Relaxed structures: Pm-3m KMgF3(100) on P42/mnm TiO2(100)

5 cells of KMgF3(100) on 6 of TiO2(100), with [02-1] along [001]; the film is strained by +3.9% and +0.4% in the plane and −0.9% along its normal. The learned potential PET-MAD placed the film on the substrate, for up to three pairs of terminations. DFT then relaxed up to 6 Å on each side of the interface, with the rest of the substrate held and the rest of the film rigid, and the same atoms of each slab alone.

The interface (75 F, 25 K, 25 Mg, 96 O and 48 Ti atoms), relaxed in r2SCAN+rVV10:
269
Lattice="8.8722 0 0 0 9.175 0 0 0 51.2" pbc="T T F"
O 2.956 1.715 6.776
O 5.913 1.715 6.776
O 8.87 1.715 6.776
O 2.956 6.302 6.776
O 5.913 6.302 6.776
O 8.87 6.302 6.776
Ti 1.475 2.211 7.751
Ti 4.433 2.211 7.751
Ti 7.39 2.211 7.751
Ti 1.475 6.798 7.751
Ti 4.433 6.798 7.751
Ti 7.39 6.798 7.751
O 0.003 3.413 8.533
O 2.96 3.413 8.533
O 5.918 3.413 8.533
O 0.003 8 8.533
O 2.96 8 8.533
O 5.918 8 8.533
O 1.48 1.005 9.119
O 4.437 1.005 9.119
O 7.394 1.005 9.119
O 1.48 5.592 9.119
O 4.437 5.592 9.119
O 7.394 5.592 9.119
Ti 2.948 4.555 9.993
Ti 5.905 4.555 9.993
Ti 8.863 4.555 9.993
Ti 2.948 9.142 9.993
Ti 5.905 9.142 9.993
Ti 8.863 9.142 9.993
O 1.478 3.74 10.888
O 4.436 3.74 10.888
O 7.393 3.74 10.888
O 1.478 8.327 10.888
O 4.436 8.327 10.888
O 7.393 8.327 10.888
O 0.001 1.45 11.402
O 2.958 1.45 11.402
O 5.915 1.45 11.402
O 0.001 6.037 11.402
O 2.958 6.037 11.402
O 5.915 6.037 11.402
Ti 1.479 2.294 12.306
Ti 4.436 2.294 12.306
Ti 7.394 2.294 12.306
Ti 1.479 6.881 12.306
Ti 4.436 6.881 12.306
Ti 7.394 6.881 12.306
O 0 3.192 13.204
O 2.957 3.192 13.204
O 5.915 3.192 13.204
O 0 7.779 13.204
O 2.957 7.779 13.204
O 5.915 7.779 13.204
O 1.479 0.898 13.702
O 4.436 0.898 13.702
O 7.394 0.898 13.702
O 1.479 5.485 13.702
O 4.436 5.485 13.702
O 7.394 5.485 13.702
Ti 0 0 14.6
Ti 2.957 0 14.6
Ti 5.915 0 14.6
Ti 0 4.588 14.6
Ti 2.957 4.588 14.6
Ti 5.915 4.588 14.6
O 1.479 3.689 15.498
O 4.436 3.689 15.498
O 7.394 3.689 15.498
O 1.479 8.277 15.498
O 4.436 8.277 15.498
O 7.394 8.277 15.498
O 0 1.396 15.996
O 2.957 1.396 15.996
O 5.915 1.396 15.996
O 0 5.983 15.996
O 2.957 5.983 15.996
O 5.915 5.983 15.996
Ti 1.479 2.294 16.894
Ti 4.436 2.294 16.894
Ti 7.394 2.294 16.894
Ti 1.479 6.881 16.894
Ti 4.436 6.881 16.894
Ti 7.394 6.881 16.894
O 0 3.192 17.791
O 2.957 3.192 17.791
O 5.915 3.192 17.791
O 0 7.779 17.791
O 2.957 7.779 17.791
O 5.915 7.779 17.791
O 1.479 0.898 18.289
O 4.436 0.898 18.289
O 7.394 0.898 18.289
O 1.479 5.485 18.289
O 4.436 5.485 18.289
O 7.394 5.485 18.289
Ti 0 0 19.187
Ti 2.957 0 19.187
Ti 5.915 0 19.187
Ti 0 4.588 19.187
Ti 2.957 4.588 19.187
Ti 5.915 4.588 19.187
O 1.481 3.738 20.094
O 4.434 3.731 20.1
O 7.382 3.73 20.09
O 1.461 8.303 20.099
O 4.432 8.321 20.071
O 7.406 8.319 20.106
O 2.933 1.445 20.579
O 5.925 1.429 20.604
O 8.858 1.462 20.589
O 2.938 6.019 20.564
O 5.942 6.045 20.582
O 8.85 6.004 20.625
Ti 4.434 2.23 21.426
Ti 1.47 6.79 21.44
Ti 1.423 2.31 21.505
Ti 4.467 6.862 21.498
Ti 7.348 6.916 21.526
Ti 7.417 2.282 21.572
O 2.935 7.835 22.311
O 2.958 3.246 22.408
O 5.868 3.242 22.408
O 8.839 3.31 22.377
O 0.026 7.811 22.441
O 5.923 7.878 22.375
O 4.381 5.587 22.781
O 1.461 1.035 22.87
O 4.428 1.022 22.875
O 7.504 0.984 22.924
O 1.485 5.638 22.988
O 7.293 5.658 22.977
Ti 3.013 9.098 23.584
Ti 2.826 4.487 23.715
Ti 5.851 4.528 23.708
Ti 0.052 9.069 23.745
Ti 8.747 4.599 23.903
Ti 5.917 9.15 23.9
O 4.43 8.426 24.6
O 1.367 3.757 24.689
O 7.277 3.873 24.661
O 4.319 4.392 24.842
O 7.468 8.482 24.84
O 1.611 8.718 24.765
F 5.916 1.536 24.974
F 8.794 5.842 25.446
F 6.074 6.242 26.462
Mg 7.804 7.169 26.463
Mg 0.933 3.198 26.686
F 1.712 1.488 26.824
Mg 5.952 1.913 26.829
F 7.924 2.429 26.814
Mg 4.258 5.285 26.773
F 3.3 7.042 26.767
Mg 2.442 8.824 26.758
F 4.329 0.701 26.938
F 2.476 4.379 27.008
F 0.557 8.057 27.034
F 5.189 3.582 27.179
F 7.635 7.066 28.548
F 6.18 1.474 28.702
K 3.366 2.486 28.739
F 0.65 3.509 28.653
F 4.331 5.475 28.742
K 1.633 6.226 28.708
K 5.075 8.032 28.693
F 2.502 8.891 28.739
K 8.76 0.73 28.75
K 6.954 4.432 28.764
F 5.158 3.45 30.626
Mg 0.714 3.476 30.642
F 2.493 4.374 30.644
F 8.705 5.319 30.634
Mg 7.791 7.135 30.619
F 0.687 8.045 30.634
F 4.266 0.711 30.668
F 1.595 1.631 30.654
Mg 6.051 1.609 30.657
F 7.814 2.558 30.678
Mg 4.267 5.306 30.665
F 6.048 6.207 30.712
F 3.363 7.131 30.727
F 6.929 8.948 30.671
Mg 2.486 8.952 30.671
K 8.697 0.709 32.62
F 6.036 1.626 32.62
K 3.374 2.544 32.62
F 0.712 3.461 32.62
K 6.923 4.379 32.62
F 4.261 5.296 32.62
K 1.6 6.214 32.62
F 7.81 7.131 32.62
K 5.149 8.049 32.62
F 2.487 8.966 32.62
F 4.261 0.709 34.576
F 1.6 1.626 34.576
Mg 6.036 1.626 34.576
F 7.81 2.544 34.576
Mg 0.712 3.461 34.576
F 5.149 3.461 34.576
F 2.487 4.379 34.576
Mg 4.261 5.296 34.576
F 8.697 5.296 34.576
F 6.036 6.214 34.576
F 3.374 7.131 34.576
Mg 7.81 7.131 34.576
F 0.712 8.049 34.576
Mg 2.487 8.966 34.576
F 6.923 8.966 34.576
K 8.697 0.709 36.533
F 6.036 1.626 36.533
K 3.374 2.544 36.533
F 0.712 3.461 36.533
K 6.923 4.379 36.533
F 4.261 5.296 36.533
K 1.6 6.214 36.533
F 7.81 7.131 36.533
K 5.149 8.049 36.533
F 2.487 8.966 36.533
F 4.261 0.709 38.489
F 1.6 1.626 38.489
Mg 6.036 1.626 38.489
F 7.81 2.544 38.489
Mg 0.712 3.461 38.489
F 5.149 3.461 38.489
F 2.487 4.379 38.489
Mg 4.261 5.296 38.489
F 8.697 5.296 38.489
F 6.036 6.214 38.489
F 3.374 7.131 38.489
Mg 7.81 7.131 38.489
F 0.712 8.049 38.489
Mg 2.487 8.966 38.489
F 6.923 8.966 38.489
K 8.696 0.706 40.435
K 3.373 2.541 40.435
K 6.922 4.376 40.435
K 1.598 6.211 40.435
K 5.147 8.046 40.435
F 6.035 1.627 40.454
F 0.712 3.462 40.454
F 4.261 5.297 40.454
F 7.81 7.132 40.454
F 2.486 8.967 40.454
F 4.261 0.708 42.405
F 1.6 1.626 42.406
Mg 6.034 1.626 42.426
F 7.81 2.543 42.405
Mg 0.71 3.461 42.426
F 5.149 3.461 42.406
F 2.487 4.378 42.405
Mg 4.259 5.296 42.426
F 8.698 5.296 42.406
F 6.036 6.213 42.405
F 3.374 7.131 42.406
Mg 7.808 7.131 42.426
F 0.713 8.048 42.405
Mg 2.485 8.966 42.426
F 6.923 8.966 42.406
K 8.699 0.709 44.279
K 3.376 2.543 44.279
K 6.925 4.378 44.279
K 1.601 6.213 44.279
K 5.15 8.049 44.279
F 6.033 1.627 44.381
F 0.71 3.462 44.381
F 4.258 5.297 44.381
F 7.807 7.132 44.381
F 2.484 8.967 44.381

The strained slab of Pm-3m KMgF3(100) alone (75 F, 25 K and 25 Mg atoms), relaxed in r2SCAN+rVV10:
125
Lattice="8.8722 0 0 0 9.175 0 0 0 32" pbc="T T F"
F 4.165 0.807 7.136
F 7.715 2.642 7.136
F 2.392 4.478 7.137
F 5.942 6.313 7.136
F 0.616 8.147 7.135
F 1.504 1.724 7.175
F 5.052 3.558 7.171
F 8.6 5.393 7.173
F 3.278 7.227 7.171
F 6.826 9.065 7.176
Mg 5.94 1.725 7.262
Mg 0.617 3.561 7.262
Mg 4.167 5.394 7.261
Mg 7.714 7.23 7.262
Mg 2.391 9.062 7.261
K 8.604 0.814 9.118
K 3.281 2.642 9.121
K 6.831 4.481 9.124
K 1.507 6.311 9.124
K 5.057 8.151 9.124
F 5.938 1.725 9.184
F 0.616 3.557 9.184
F 4.166 5.393 9.183
F 7.714 7.228 9.185
F 2.392 9.063 9.184
F 4.167 0.807 11.137
F 1.505 1.724 11.137
Mg 5.941 1.725 11.146
F 7.716 2.641 11.138
Mg 0.618 3.558 11.146
F 5.053 3.559 11.138
F 2.392 4.477 11.136
Mg 4.167 5.394 11.146
F 8.601 5.392 11.138
F 5.942 6.312 11.136
F 3.278 7.228 11.138
Mg 7.716 7.229 11.146
F 0.619 8.146 11.138
Mg 2.392 9.064 11.146
F 6.828 9.063 11.136
K 8.604 0.807 13.104
F 5.942 1.724 13.104
K 3.28 2.642 13.104
F 0.619 3.559 13.104
K 6.829 4.477 13.104
F 4.168 5.394 13.104
K 1.506 6.312 13.104
F 7.716 7.229 13.104
K 5.055 8.147 13.104
F 2.393 9.065 13.104
F 4.168 0.807 15.06
F 1.506 1.724 15.06
Mg 5.942 1.724 15.06
F 7.716 2.642 15.06
Mg 0.619 3.559 15.06
F 5.055 3.559 15.06
F 2.393 4.477 15.06
Mg 4.168 5.394 15.06
F 8.604 5.394 15.06
F 5.942 6.312 15.06
F 3.28 7.229 15.06
Mg 7.716 7.229 15.06
F 0.619 8.147 15.06
Mg 2.393 9.065 15.06
F 6.829 9.065 15.06
K 8.604 0.807 17.016
F 5.942 1.724 17.016
K 3.28 2.642 17.016
F 0.619 3.559 17.016
K 6.829 4.477 17.016
F 4.168 5.394 17.016
K 1.506 6.312 17.016
F 7.716 7.229 17.016
K 5.055 8.147 17.016
F 2.393 9.065 17.016
F 4.168 0.807 18.973
F 1.506 1.724 18.973
Mg 5.942 1.724 18.973
F 7.716 2.642 18.973
Mg 0.619 3.559 18.973
F 5.055 3.559 18.973
F 2.393 4.477 18.973
Mg 4.168 5.394 18.973
F 8.604 5.394 18.973
F 5.942 6.312 18.973
F 3.28 7.229 18.973
Mg 7.716 7.229 18.973
F 0.619 8.147 18.973
Mg 2.393 9.065 18.973
F 6.829 9.065 18.973
K 8.602 0.804 20.919
F 5.941 1.725 20.938
K 3.279 2.639 20.919
F 0.618 3.56 20.938
K 6.828 4.474 20.919
F 4.167 5.395 20.938
K 1.505 6.309 20.919
F 7.716 7.23 20.938
K 5.054 8.144 20.919
F 2.392 9.065 20.938
F 4.168 0.806 22.889
F 1.506 1.724 22.89
Mg 5.94 1.724 22.91
F 7.717 2.641 22.889
Mg 0.617 3.559 22.91
F 5.055 3.559 22.89
F 2.393 4.476 22.889
Mg 4.165 5.394 22.91
F 8.604 5.394 22.89
F 5.942 6.311 22.889
F 3.281 7.229 22.89
Mg 7.714 7.229 22.91
F 0.619 8.146 22.889
Mg 2.391 9.064 22.91
F 6.83 9.064 22.89
K 8.605 0.807 24.763
K 3.282 2.642 24.763
K 6.831 4.477 24.763
K 1.507 6.312 24.763
K 5.056 8.147 24.763
F 5.939 1.725 24.865
F 0.616 3.56 24.865
F 4.165 5.395 24.865
F 7.713 7.23 24.865
F 2.39 9.065 24.865

The interface (75 F, 25 K, 25 Mg, 96 O and 48 Ti atoms), relaxed in r2SCAN+rVV10:
269
Lattice="8.8722 0 0 0 9.175 0 0 0 51.84" pbc="T T F"
O 2.956 1.715 6.762
O 5.913 1.715 6.762
O 8.87 1.715 6.762
O 2.956 6.302 6.762
O 5.913 6.302 6.762
O 8.87 6.302 6.762
Ti 1.475 2.211 7.737
Ti 4.433 2.211 7.737
Ti 7.39 2.211 7.737
Ti 1.475 6.798 7.737
Ti 4.433 6.798 7.737
Ti 7.39 6.798 7.737
O 0.003 3.413 8.519
O 2.96 3.413 8.519
O 5.918 3.413 8.519
O 0.003 8 8.519
O 2.96 8 8.519
O 5.918 8 8.519
O 1.48 1.005 9.105
O 4.437 1.005 9.105
O 7.394 1.005 9.105
O 1.48 5.592 9.105
O 4.437 5.592 9.105
O 7.394 5.592 9.105
Ti 2.948 4.555 9.979
Ti 5.905 4.555 9.979
Ti 8.863 4.555 9.979
Ti 2.948 9.142 9.979
Ti 5.905 9.142 9.979
Ti 8.863 9.142 9.979
O 1.478 3.74 10.874
O 4.436 3.74 10.874
O 7.393 3.74 10.874
O 1.478 8.327 10.874
O 4.436 8.327 10.874
O 7.393 8.327 10.874
O 0.001 1.45 11.388
O 2.958 1.45 11.388
O 5.915 1.45 11.388
O 0.001 6.037 11.388
O 2.958 6.037 11.388
O 5.915 6.037 11.388
Ti 1.479 2.294 12.292
Ti 4.436 2.294 12.292
Ti 7.394 2.294 12.292
Ti 1.479 6.881 12.292
Ti 4.436 6.881 12.292
Ti 7.394 6.881 12.292
O 0 3.192 13.19
O 2.957 3.192 13.19
O 5.915 3.192 13.19
O 0 7.779 13.19
O 2.957 7.779 13.19
O 5.915 7.779 13.19
O 1.479 0.898 13.688
O 4.436 0.898 13.688
O 7.394 0.898 13.688
O 1.479 5.485 13.688
O 4.436 5.485 13.688
O 7.394 5.485 13.688
Ti 0 0 14.586
Ti 2.957 0 14.586
Ti 5.915 0 14.586
Ti 0 4.588 14.586
Ti 2.957 4.588 14.586
Ti 5.915 4.588 14.586
O 1.479 3.689 15.484
O 4.436 3.689 15.484
O 7.394 3.689 15.484
O 1.479 8.277 15.484
O 4.436 8.277 15.484
O 7.394 8.277 15.484
O 0 1.396 15.982
O 2.957 1.396 15.982
O 5.915 1.396 15.982
O 0 5.983 15.982
O 2.957 5.983 15.982
O 5.915 5.983 15.982
Ti 1.479 2.294 16.88
Ti 4.436 2.294 16.88
Ti 7.394 2.294 16.88
Ti 1.479 6.881 16.88
Ti 4.436 6.881 16.88
Ti 7.394 6.881 16.88
O 0 3.192 17.778
O 2.957 3.192 17.778
O 5.915 3.192 17.778
O 0 7.779 17.778
O 2.957 7.779 17.778
O 5.915 7.779 17.778
O 1.479 0.898 18.276
O 4.436 0.898 18.276
O 7.394 0.898 18.276
O 1.479 5.485 18.276
O 4.436 5.485 18.276
O 7.394 5.485 18.276
Ti 0 0 19.173
Ti 2.957 0 19.173
Ti 5.915 0 19.173
Ti 0 4.588 19.173
Ti 2.957 4.588 19.173
Ti 5.915 4.588 19.173
O 1.476 3.73 20.074
O 4.436 3.729 20.064
O 7.396 3.727 20.075
O 1.479 8.315 20.066
O 4.436 8.32 20.07
O 7.393 8.313 20.07
O -0.001 1.434 20.608
O 2.945 1.436 20.589
O 5.926 1.433 20.591
O 2.956 6.024 20.586
O 5.923 6.022 20.593
O 8.866 6.015 20.598
Ti 4.433 2.247 21.482
Ti 1.477 2.276 21.5
Ti 7.396 2.27 21.494
Ti 1.478 6.845 21.487
Ti 7.394 6.846 21.499
Ti 4.437 6.859 21.48
O 2.962 3.301 22.345
O 5.903 3.296 22.338
O 0.003 7.893 22.324
O 0.002 3.304 22.371
O 2.962 7.883 22.352
O 5.911 7.887 22.353
O 4.437 1.091 22.915
O 1.467 5.696 22.941
O 4.437 5.695 22.915
O 1.496 1.107 22.953
O 7.386 1.118 22.965
O 7.391 5.693 22.971
Ti 2.954 4.526 23.707
Ti 5.906 4.492 23.716
Ti 0.009 9.086 23.711
Ti 2.953 9.085 23.733
Ti 5.933 9.087 23.739
Ti 8.859 4.496 23.778
O 7.421 8.516 24.649
O 7.368 3.926 24.683
O 1.492 4 24.705
O 4.42 4.047 24.696
O 1.474 8.533 24.677
O 4.441 8.646 24.73
F 1.443 1.355 27.271
F 5.029 3.126 27.339
F 8.549 5.104 27.261
F 3.232 6.797 27.291
F 6.718 8.761 27.334
K 7.638 2.324 27.397
K 2.363 4.071 27.419
K 5.869 5.967 27.441
K 0.563 7.793 27.379
K 4.124 0.418 27.461
Mg 1.441 1.357 29.241
F 0.555 3.201 29.248
Mg 8.549 5.046 29.239
F 8.546 0.448 29.276
F 5.887 1.362 29.34
F 3.216 2.267 29.292
Mg 5.003 3.183 29.276
F 6.778 4.127 29.27
F 4.115 5.017 29.289
F 1.447 5.943 29.281
Mg 3.217 6.848 29.252
F 7.656 6.876 29.272
F 4.991 7.771 29.294
F 2.33 8.689 29.262
Mg 6.77 8.712 29.273
F 1.442 1.36 31.224
F 4.997 3.203 31.239
K 2.33 4.109 31.249
F 8.546 5.029 31.224
F 3.215 6.862 31.23
K 0.561 7.781 31.247
F 6.777 8.689 31.239
K 4.102 0.436 31.257
K 7.665 2.283 31.252
K 5.885 5.946 31.254
F 8.544 0.441 33.197
Mg 1.447 1.359 33.197
F 5.883 1.359 33.197
F 3.221 2.276 33.197
F 0.559 3.193 33.197
Mg 4.996 3.193 33.197
F 6.77 4.111 33.197
F 4.108 5.029 33.197
Mg 8.544 5.029 33.197
F 1.447 5.946 33.197
Mg 3.221 6.864 33.197
F 7.657 6.864 33.197
F 4.996 7.781 33.197
F 2.334 8.698 33.197
Mg 6.77 8.698 33.197
K 4.108 0.441 35.153
F 1.447 1.359 35.153
K 7.657 2.276 35.153
F 4.996 3.193 35.153
K 2.334 4.111 35.153
F 8.544 5.029 35.153
K 5.883 5.946 35.153
F 3.221 6.864 35.153
K 0.559 7.781 35.153
F 6.77 8.698 35.153
F 8.544 0.441 37.11
Mg 1.447 1.359 37.11
F 5.883 1.359 37.11
F 3.221 2.276 37.11
F 0.559 3.193 37.11
Mg 4.996 3.193 37.11
F 6.77 4.111 37.11
F 4.108 5.029 37.11
Mg 8.544 5.029 37.11
F 1.447 5.946 37.11
Mg 3.221 6.864 37.11
F 7.657 6.864 37.11
F 4.996 7.781 37.11
F 2.334 8.698 37.11
Mg 6.77 8.698 37.11
K 4.108 0.441 39.066
F 1.447 1.359 39.066
K 7.657 2.276 39.066
F 4.996 3.193 39.066
K 2.334 4.111 39.066
F 8.544 5.029 39.066
K 5.883 5.946 39.066
F 3.221 6.864 39.066
K 0.559 7.781 39.066
F 6.77 8.698 39.066
F 8.543 0.442 41.033
Mg 1.448 1.359 41.024
F 5.88 1.356 41.032
F 3.22 2.277 41.033
F 0.556 3.191 41.032
Mg 4.997 3.194 41.024
F 6.769 4.112 41.033
F 4.105 5.026 41.032
Mg 8.546 5.029 41.024
F 1.446 5.947 41.033
Mg 3.222 6.864 41.024
F 7.654 6.861 41.032
F 4.994 7.782 41.033
F 2.331 8.696 41.032
Mg 6.771 8.698 41.024
K 4.106 0.439 43.042
F 1.446 1.358 42.984
K 7.655 2.274 43.042
F 4.995 3.193 42.984
K 2.332 4.109 43.042
F 8.544 5.027 42.984
K 5.881 5.944 43.042
F 3.22 6.862 42.984
K 0.557 7.779 43.042
F 6.769 8.697 42.984
Mg 1.444 1.358 44.907
Mg 4.993 3.193 44.907
Mg 8.542 5.028 44.907
Mg 3.218 6.863 44.907
Mg 6.767 8.698 44.907
F 8.543 0.441 45.035
F 5.876 1.356 44.987
F 3.219 2.276 45.035
F 0.552 3.191 44.987
F 6.768 4.111 45.035
F 4.101 5.026 44.987
F 1.445 5.946 45.035
F 7.65 6.861 44.987
F 4.994 7.781 45.035
F 2.327 8.696 44.987

The strained slab of Pm-3m KMgF3(100) alone (75 F, 25 K and 25 Mg atoms), relaxed in r2SCAN+rVV10:
125
Lattice="8.8722 0 0 0 9.175 0 0 0 32" pbc="T T F"
F 1.445 1.355 7.137
F 4.994 3.191 7.137
F 8.543 5.026 7.137
F 3.22 6.861 7.137
F 6.769 8.695 7.137
K 4.109 0.437 7.237
K 7.658 2.272 7.237
K 2.334 4.107 7.237
K 5.883 5.942 7.237
K 0.56 7.777 7.237
F 8.544 0.437 9.115
Mg 1.446 1.355 9.086
F 5.882 1.355 9.113
F 3.221 2.272 9.115
F 0.559 3.19 9.113
Mg 4.995 3.19 9.086
F 6.77 4.107 9.115
F 4.108 5.025 9.113
Mg 8.544 5.025 9.086
F 1.446 5.942 9.115
Mg 3.22 6.86 9.086
F 7.656 6.86 9.113
F 4.995 7.777 9.115
F 2.333 8.695 9.113
Mg 6.769 8.695 9.086
K 4.109 0.438 11.079
F 1.446 1.355 11.064
K 7.658 2.273 11.079
F 4.995 3.19 11.064
K 2.335 4.108 11.079
F 8.544 5.025 11.064
K 5.884 5.943 11.079
F 3.221 6.86 11.064
K 0.56 7.778 11.079
F 6.769 8.695 11.064
F 8.545 0.438 13.028
Mg 1.447 1.355 13.028
F 5.883 1.355 13.028
F 3.221 2.273 13.028
F 0.56 3.19 13.028
Mg 4.996 3.19 13.028
F 6.77 4.108 13.028
F 4.109 5.025 13.028
Mg 8.545 5.025 13.028
F 1.447 5.943 13.028
Mg 3.221 6.86 13.028
F 7.657 6.86 13.028
F 4.996 7.778 13.028
F 2.334 8.695 13.028
Mg 6.77 8.695 13.028
K 4.109 0.438 14.984
F 1.447 1.355 14.984
K 7.657 2.273 14.984
F 4.996 3.19 14.984
K 2.334 4.108 14.984
F 8.545 5.025 14.984
K 5.883 5.943 14.984
F 3.221 6.86 14.984
K 0.56 7.778 14.984
F 6.77 8.695 14.984
F 8.545 0.438 16.941
Mg 1.447 1.355 16.941
F 5.883 1.355 16.941
F 3.221 2.273 16.941
F 0.56 3.19 16.941
Mg 4.996 3.19 16.941
F 6.77 4.108 16.941
F 4.109 5.025 16.941
Mg 8.545 5.025 16.941
F 1.447 5.943 16.941
Mg 3.221 6.86 16.941
F 7.657 6.86 16.941
F 4.996 7.778 16.941
F 2.334 8.695 16.941
Mg 6.77 8.695 16.941
K 4.109 0.438 18.897
F 1.447 1.355 18.897
K 7.657 2.273 18.897
F 4.996 3.19 18.897
K 2.334 4.108 18.897
F 8.545 5.025 18.897
K 5.883 5.943 18.897
F 3.221 6.86 18.897
K 0.56 7.778 18.897
F 6.77 8.695 18.897
F 8.543 0.439 20.864
Mg 1.448 1.355 20.855
F 5.88 1.353 20.863
F 3.22 2.274 20.864
F 0.556 3.188 20.863
Mg 4.997 3.191 20.855
F 6.769 4.109 20.864
F 4.105 5.023 20.863
Mg 8.546 5.026 20.855
F 1.446 5.944 20.864
Mg 3.222 6.86 20.855
F 7.654 6.858 20.863
F 4.995 7.779 20.864
F 2.331 8.693 20.863
Mg 6.771 8.695 20.855
F 1.446 1.355 22.815
F 4.995 3.189 22.815
F 8.544 5.024 22.815
F 3.22 6.859 22.815
F 6.769 8.694 22.815
K 4.106 0.436 22.873
K 7.655 2.271 22.873
K 2.332 4.106 22.873
K 5.881 5.941 22.873
K 0.558 7.776 22.873
Mg 1.444 1.355 24.738
Mg 4.993 3.19 24.738
Mg 8.542 5.025 24.738
Mg 3.218 6.86 24.738
Mg 6.767 8.695 24.738
F 5.876 1.353 24.818
F 0.552 3.188 24.818
F 4.101 5.023 24.818
F 7.65 6.858 24.818
F 2.327 8.693 24.818
F 8.543 0.438 24.866
F 3.219 2.273 24.866
F 6.768 4.108 24.866
F 1.445 5.943 24.866
F 4.994 7.778 24.866
